Relaxed structures from a DFT study of an ordered monolayer of the amine C8H19N (R-NH2 → RNH2*, R = octyl) on bare Mo(110)

They can include metastable forms, forms that only their symmetry keeps from distorting, and reference structures, such as a clean host or a free molecule. Many lattices were held, and may come from another functional. Learned potentials proposed many of the starting structures, and made any amorphous part.

A slab (8 C, 19 H, 12 Mo and 1 N atoms), relaxed in rev-vdW-DF2 with the first 6 atoms held:
40
Lattice="0.9076 5.1342 0 -3.6304 2.5671 0 0 0 36" pbc="T T F"
Mo -1.815 1.284 1
Mo -2.723 3.851 1
Mo 0 3.851 1
Mo 0 0 3.223
Mo -0.908 2.567 3.223
Mo -1.815 5.134 3.223
Mo -2.728 3.846 5.439
Mo 0 3.853 5.442
Mo -1.816 1.284 5.462
Mo -0.892 2.572 7.562
Mo -1.809 5.129 7.565
Mo 0.887 5.147 7.727
H -2.54 2.035 10.146
N -3.461 2.489 10.055
H -3.345 3.473 10.328
H -0.075 3.365 10.395
H -0.902 4.886 10.708
C 0.061 4.361 10.864
C 0.381 4.21 12.349
H -0.809 2.417 12.533
H -2.267 6.279 12.467
H 0.48 5.203 12.832
H -1.677 3.897 12.949
C -0.698 3.388 13.058
C -0.42 3.131 14.538
H -3.071 5.192 14.645
H -1.607 1.329 14.667
H -2.483 2.798 15.103
H -0.317 4.097 15.069
C -1.504 2.29 15.212
C -1.246 2.003 16.692
H -0.261 1.508 16.807
H -1.5 5.317 16.76
H -1.171 2.957 17.249
H -2.403 6.762 17.208
C -1.422 6.264 17.326
C -1.17 5.962 18.802
H -0.211 5.436 18.943
H -1.965 5.329 19.228
H -2.036 1.756 19.396

A slab (8 C, 19 H, 12 Mo and 1 N atoms), relaxed in rev-vdW-DF2 with the first 6 atoms held:
40
Lattice="0.9076 5.1342 0 -3.6304 2.5671 0 0 0 36" pbc="T T F"
Mo -1.815 1.284 1
Mo -2.723 3.851 1
Mo 0 3.851 1
Mo 0 0 3.223
Mo -0.908 2.567 3.223
Mo -1.815 5.134 3.223
Mo -1.81 1.289 5.44
Mo 0 3.847 5.44
Mo -2.721 3.853 5.46
Mo -1.822 5.146 7.562
Mo 0.898 5.129 7.565
Mo -0.89 2.547 7.727
N -1.039 2.699 10.052
H -1.773 3.417 10.144
H -0.147 3.137 10.316
H -1.34 6.186 10.418
H -0.535 0.78 10.71
C -1.348 1.514 10.872
C -1.575 1.773 12.359
H -2.369 2.537 12.484
H -1.963 5.193 12.568
H -0.665 2.199 12.825
H -0.273 4.864 12.962
C -1.076 5.621 13.079
C -1.392 5.801 14.564
H -2.695 4.083 14.703
H -2.192 6.557 14.68
H -1.415 1.083 15.084
H -1.015 3.744 15.122
C -1.819 4.498 15.24
C -2.162 4.643 16.723
H -3.487 2.938 16.801
H -2.958 5.405 16.845
H -1.818 2.572 17.236
H -1.284 5.034 17.273
C -2.616 3.329 17.36
C -2.972 3.465 18.839
H -0.161 1.622 18.986
H -3.294 2.503 19.269
H -2.108 3.821 19.424

A slab (8 C, 19 H, 12 Mo and 1 N atoms), relaxed in rev-vdW-DF2 with the first 6 atoms held:
40
Lattice="0.9076 5.1342 0 -3.6304 2.5671 0 0 0 36" pbc="T T F"
Mo -1.815 1.284 1
Mo -2.723 3.851 1
Mo 0 3.851 1
Mo 0 0 3.223
Mo -0.908 2.567 3.223
Mo -1.815 5.134 3.223
Mo -1.812 1.287 5.441
Mo -0.001 3.847 5.442
Mo -2.72 3.851 5.461
Mo 0.901 5.134 7.567
Mo -1.819 5.153 7.562
Mo -0.886 2.546 7.728
N -1.017 2.771 10.041
H -1.803 3.432 10.118
H -0.155 3.301 10.23
H -1.146 6.184 10.585
H -0.31 0.971 10.832
C -1.19 1.63 10.96
C -1.387 2.015 12.426
H -2.341 2.568 12.533
H -0.153 3.803 12.5
H -2.921 4.879 12.903
H -1.515 1.082 13.009
C -0.255 2.841 13.041
C -0.484 3.122 14.528
H -1.456 3.64 14.653
H 0.718 4.918 14.652
H -0.589 2.161 15.068
H -2.04 6.006 15.062
C 0.617 3.953 15.186
C 0.375 4.221 16.673
H -2.984 3.463 16.772
H -0.605 4.722 16.802
H -2.093 1.999 17.187
H 0.294 3.258 17.215
C -3.068 2.504 17.318
C -3.312 2.776 18.801
H -0.631 0.75 18.956
H -2.505 3.384 19.241
H -2.464 6.969 19.373

A slab (16 C, 38 H, 28 Mo and 2 N atoms), relaxed in rev-vdW-DF2 with the first 14 atoms held:
84
Lattice="-9.076 2.5671 0 -0.9076 -5.1342 0 0 0 36" pbc="T T F"
Mo -2.723 -3.851 1
Mo -9.076 -1.284 1
Mo -6.353 -1.284 1
Mo -3.63 -1.284 1
Mo -0.908 -1.284 1
Mo -7.261 1.283 1
Mo -4.538 1.284 1
Mo -7.261 -2.567 3.223
Mo -4.538 -2.567 3.223
Mo -1.815 -2.567 3.223
Mo -8.168 0 3.223
Mo -5.446 0 3.223
Mo -2.723 0 3.223
Mo 0 0 3.223
Mo -5.446 -3.84 5.45
Mo -9.077 -1.284 5.442
Mo -3.632 -1.283 5.449
Mo -2.736 -3.845 5.456
Mo -6.354 -1.281 5.468
Mo -0.892 -1.285 5.454
Mo -7.259 1.275 5.451
Mo -0.912 -5.112 7.581
Mo -7.247 -2.555 7.578
Mo -1.793 -2.556 7.558
Mo -5.424 0.002 7.581
Mo -2.706 -0.004 7.574
Mo -4.571 -2.558 7.731
Mo -8.165 0.012 7.716
N -4.121 -2.684 10.023
H -3.515 -1.848 10.032
N -8.019 0.278 10.019
H -7.423 1.119 9.97
H -3.498 -3.494 10.149
H -7.411 -0.497 10.311
H -0.809 -1.467 10.502
H -1.125 -3.919 10.612
H -5.969 -1.998 10.718
H -5.185 0.645 10.676
C -9.114 0.475 10.994
C -5.131 -2.608 11.104
C -0.638 -3.406 11.468
C -4.749 1.168 11.551
H -8.902 -1.512 11.811
H -3.908 0.539 11.905
H -8.735 1.036 11.871
H -4.706 -2.081 11.98
H -7.541 -3.201 12.285
H -2.445 -2.521 12.268
H -1.809 0.097 12.413
H -6.804 -0.559 12.54
C -1.621 -3.176 12.615
C -5.776 1.348 12.674
C -2.201 -4.459 13.205
C -6.297 0.057 13.305
H -1.115 -2.611 13.421
H -6.238 -3.159 13.471
H -0.463 0.03 13.552
H -5.443 -0.548 13.664
H -3.998 -3.571 14.027
H -8.091 0.951 14.122
H -3.323 -0.942 14.243
H -8.372 -1.536 14.325
C -3.154 -4.201 14.371
C -7.255 0.313 14.47
C -2.791 -0.343 15.008
H -2.63 -3.605 15.141
C -7.823 -0.96 15.095
H -6.735 0.904 15.248
H -1.944 -0.973 15.343
H -6.991 -1.612 15.424
H -4.564 0.551 15.862
H -0.501 -2.601 15.952
H -4.796 -1.979 16.076
H -9.879 -2.552 16.154
C -3.721 -0.084 16.194
C -8.749 -0.69 16.282
C -4.256 -1.371 16.82
C -9.32 -1.965 16.9
H -3.181 0.505 16.957
H -8.199 -0.116 17.05
H -3.433 -1.99 17.214
H -8.515 -2.609 17.29
H -0.928 -4.31 17.735
H -4.947 -1.165 17.653

A slab (16 C, 38 H, 28 Mo and 2 N atoms), relaxed in rev-vdW-DF2 with the first 14 atoms held:
84
Lattice="4.538 10.2683 0 -3.6304 2.5671 0 0 0 36" pbc="T T F"
Mo -1.815 1.284 1
Mo -2.723 3.851 1
Mo 0 3.851 1
Mo -0.908 6.418 1
Mo 1.815 6.418 1
Mo 0.908 8.985 1
Mo 3.63 8.985 1
Mo 0 0 3.223
Mo -0.908 2.567 3.223
Mo -1.815 5.134 3.223
Mo 0.908 5.134 3.223
Mo 0 7.701 3.223
Mo 2.723 7.701 3.223
Mo 1.815 10.268 3.223
Mo -0.905 6.417 5.446
Mo 1.815 6.416 5.449
Mo -0.004 3.844 5.469
Mo -2.721 3.853 5.455
Mo 0.905 8.983 5.453
Mo 3.632 8.992 5.468
Mo 2.721 11.547 5.452
Mo -0.929 2.549 7.573
Mo -3.619 2.564 7.58
Mo 0.91 5.152 7.568
Mo -0.002 7.693 7.614
Mo 2.72 7.659 7.556
Mo -1.802 5.15 7.748
Mo 1.804 10.257 7.76
H 1.537 8.884 9.975
H -2.274 4.198 10.142
N -1.998 5.186 10.052
N 1.853 9.863 10.055
H 0.797 3.178 10.264
H 3.945 9.869 10.281
H 0.065 5.388 10.403
H 1.065 10.387 10.454
H -0.969 7.659 10.648
H -1.372 1.837 10.94
C 3.047 9.964 10.928
C -0.877 5.524 10.967
C -0.945 6.948 11.5
H 3.055 9.124 11.653
C 3.09 11.282 11.682
H -0.875 4.824 11.825
H 1.177 7.21 11.827
H 1.74 4.519 12.061
H -2.964 3.506 12.157
H 2.133 11.425 12.22
C 0.242 7.241 12.421
H 0.148 9.409 12.451
C -0.296 1.076 12.685
H -0.19 3.226 12.761
H 0.33 6.424 13.165
C 0.147 8.569 13.174
H 4.159 10.493 13.39
C -0.264 2.383 13.474
H -0.826 8.623 13.698
H 2.253 8.665 13.674
H -1.786 4.922 13.949
H -1.229 2.514 13.998
C 1.278 8.753 14.189
H 1.289 10.919 14.254
C 0.882 2.487 14.479
H 0.906 4.647 14.501
H 1.244 7.913 14.911
C 1.231 10.07 14.964
C 0.902 3.816 15.234
H -2.816 4.22 15.205
H 3.329 10.086 15.488
H 0.255 10.164 15.472
H -0.599 6.418 15.581
H -0.034 3.924 15.812
C 2.354 10.196 15.996
H -2.119 2.108 16.094
H 2.154 6.15 16.186
C -1.528 6.537 16.168
H 2.285 9.348 16.704
C 2.33 11.512 16.774
C 2.132 5.311 16.901
H -1.531 5.711 16.903
H 1.39 11.628 17.337
H -1.376 1.3 17.494
H 1.241 5.44 17.537
H -0.609 7.967 17.546

A slab (16 C, 38 H, 28 Mo and 2 N atoms), relaxed in rev-vdW-DF2 with the first 14 atoms held:
84
Lattice="0 7.7012 0 -6.3532 2.5671 0 0 0 36" pbc="T T F"
Mo -1.815 1.284 1
Mo -5.446 3.851 1
Mo -2.723 3.851 1
Mo 0 3.851 1
Mo -3.63 6.418 1
Mo -0.908 6.418 1
Mo -4.538 8.985 1
Mo 0 0 3.223
Mo -3.63 2.567 3.223
Mo -0.908 2.567 3.223
Mo -4.538 5.134 3.223
Mo -1.815 5.134 3.223
Mo -5.446 7.701 3.223
Mo -2.723 7.701 3.223
Mo -3.63 6.425 5.44
Mo -0.925 6.43 5.45
Mo -4.525 8.97 5.449
Mo -1.818 1.293 5.451
Mo -2.709 3.832 5.457
Mo -0.004 3.846 5.452
Mo -5.457 3.868 5.453
Mo -6.335 2.57 7.537
Mo -3.617 2.563 7.597
Mo -4.52 5.128 7.551
Mo -1.797 5.114 7.558
Mo -5.441 7.718 7.588
Mo -2.773 7.711 7.71
Mo -0.931 2.593 7.757
H -1.648 6.787 9.947
H -6.252 6.128 9.998
N -2.399 7.496 9.956
N -0.317 2.627 10.139
H -5.886 4.524 10.062
H -1.944 8.4 10.128
H -5.129 8.326 10.39
H -3.878 6.246 10.747
H -2.766 3.565 10.972
C -3.381 7.196 11.019
H -3.891 1.592 11.17
C -4.399 8.311 11.226
C -0.924 2.551 11.49
H -1.366 1.55 11.639
H -1.513 4.621 11.635
C -1.976 3.62 11.747
H -2.84 7.027 11.97
H -0.542 6.748 12.134
H -0.131 2.637 12.261
H -5.632 7.2 12.625
C -5.105 8.172 12.573
H -5.568 2.572 12.8
H -4.383 4.588 12.826
C -6.086 9.299 12.892
H -3.052 2.479 13.242
C -2.559 3.467 13.155
H -4.343 8.133 13.378
H -3.047 5.547 13.469
C -3.545 4.563 13.551
H -1.731 3.45 13.892
H -2.117 7.78 13.988
C -0.327 6.595 14.294
H -0.859 5.627 14.373
H -0.743 0.995 14.611
H -5.9 5.566 14.719
C -1.269 7.726 14.7
C -4.088 4.404 14.971
H -5.853 9.104 15.028
H -4.613 3.434 15.066
H -4.508 6.507 15.255
C -5.022 5.537 15.395
H -3.237 4.353 15.679
H -3.63 8.748 15.832
C -1.815 7.573 16.121
H -2.329 6.598 16.209
H -2.262 1.977 16.478
C -2.767 8.699 16.518
H -0.949 4.068 16.598
C -5.501 5.426 16.842
H -0.968 7.531 16.832
H -6.025 4.461 16.98
H -5.893 7.545 17.182
C -0.064 4.011 17.255
H -4.622 5.392 17.512
H -3.158 8.564 17.539
H -0.421 3.898 18.29

A slab (8 C, 19 H, 16 Mo and 1 N atoms), relaxed in rev-vdW-DF2 with the first 8 atoms held:
44
Lattice="-5.4456 0 0 -0.9076 -5.1342 0 0 0 36" pbc="T T F"
Mo -5.446 -3.851 1
Mo -2.723 -3.851 1
Mo -3.63 -1.284 1
Mo -0.908 -1.284 1
Mo -4.538 -2.567 3.223
Mo -1.815 -2.567 3.223
Mo -2.723 0 3.223
Mo 0 0 3.223
Mo -0.903 -1.288 5.445
Mo -5.466 -3.847 5.462
Mo -2.725 -3.847 5.455
Mo -3.61 -1.29 5.459
Mo -4.57 -2.571 7.57
Mo -5.444 -0.004 7.596
Mo -2.728 -0.015 7.579
Mo -1.803 -2.579 7.739
H -2.823 -3.382 10.032
N -2.111 -2.635 10.035
H -2.605 -1.762 10.265
H -5.152 -1.347 10.462
H -5.864 -3.721 10.632
C -1.061 -2.921 11.044
C -5.677 -1.691 11.378
H -0.903 -0.861 11.676
H -1.533 -3.305 11.971
H -3.248 -0.418 12.022
H -4.021 -2.814 12.206
C -4.682 -1.976 12.502
C -3.829 -0.77 12.899
H -5.398 -5.061 13.172
H -5.23 -2.333 13.396
H -2.292 -4.714 13.614
H -2.243 -1.938 13.795
C -2.884 -1.076 14.062
C -2.906 -5.036 14.478
H -3.539 -4.167 14.741
H -3.483 -1.405 14.934
H -5.897 -3.878 15.224
H -0.459 -1.11 15.394
C -1.079 -0.233 15.655
C -1.088 -4.202 16.065
H -1.686 -3.331 16.379
H -1.698 -0.545 16.518
H -5.87 -4.474 16.901

A slab (8 C, 19 H, 16 Mo and 1 N atoms), relaxed in rev-vdW-DF2 with the first 8 atoms held:
44
Lattice="5.4456 0 0 -1.8152 5.1342 0 0 0 36" pbc="T T F"
Mo 0.908 1.284 1
Mo 3.63 1.284 1
Mo 0 3.851 1
Mo 2.723 3.851 1
Mo 0 0 3.223
Mo 2.723 0 3.223
Mo -0.908 2.567 3.223
Mo 1.815 2.567 3.223
Mo 3.625 1.278 5.446
Mo 0.004 3.859 5.448
Mo 0.883 1.298 5.474
Mo 2.741 3.836 5.468
Mo 2.725 0.004 7.603
Mo 1.834 2.571 7.565
Mo -1.806 5.12 7.569
Mo 4.511 2.587 7.769
H 0.181 1.724 10.021
N -0.573 2.428 10.045
H -0.13 3.324 10.289
H 2.43 3.59 10.517
H 3.243 1.244 10.627
C 3.851 2.062 11.056
C 2.968 3.245 11.424
H 3.604 4.096 11.742
H 4.349 1.675 11.968
H 1.343 2.052 12.218
H 0.534 4.448 12.157
C 1.993 2.888 12.546
C 1.126 4.059 13.01
H 1.781 4.896 13.32
H 2.559 2.497 13.415
H 0.499 0.066 13.784
H -0.441 2.835 13.866
C 0.193 3.692 14.165
C -0.702 4.839 14.633
H 1.742 0.565 14.936
H 0.798 3.332 15.019
H 4.111 0.832 15.445
H 3.202 3.59 15.493
C 3.828 4.451 15.795
C 4.75 0.465 16.265
H -0.091 1.317 16.617
H -0.998 4.094 16.638
H 4.092 0.156 17.092

A slab (8 C, 19 H, 16 Mo and 1 N atoms), relaxed in rev-vdW-DF2 with the first 8 atoms held:
44
Lattice="3.6304 5.1342 0 -3.6304 2.5671 0 0 0 36" pbc="T T F"
Mo -1.815 1.284 1
Mo 0.908 1.284 1
Mo 0 3.851 1
Mo 2.723 3.851 1
Mo 0 0 3.223
Mo -0.908 2.567 3.223
Mo 1.815 2.567 3.223
Mo 0.908 5.134 3.223
Mo 1.814 6.415 5.446
Mo 0.909 1.285 5.465
Mo 0 3.85 5.452
Mo 2.723 3.851 5.457
Mo 1.827 2.596 7.56
Mo 0.905 5.134 7.616
Mo 3.622 5.127 7.565
Mo -0.911 2.556 7.746
N -0.94 2.75 10.049
H -0.69 3.749 10.083
H -3.031 2.627 10.262
H -0.12 2.235 10.391
H 1.548 5.47 10.571
C -2.13 2.466 10.89
C 1.5 6.178 11.426
H -0.635 5.922 11.635
H -2.17 3.177 11.739
H -1.216 0.879 12.028
H 0.395 3.737 12.323
C 0.265 5.901 12.283
C 0.331 4.577 13.043
H 0.135 6.723 13.015
H -1.8 4.46 13.41
H 1.269 4.537 13.628
H -0.759 2.198 13.94
C -0.857 4.359 13.981
C -0.838 3.007 14.694
H -0.878 5.171 14.735
H -2.975 2.828 14.936
H 0.076 2.932 15.314
C -2.069 2.759 15.566
H 1.671 5.712 15.56
H -2.157 3.571 16.311
C 1.584 6.543 16.282
H 0.666 6.382 16.869
H -1.19 1.338 16.972
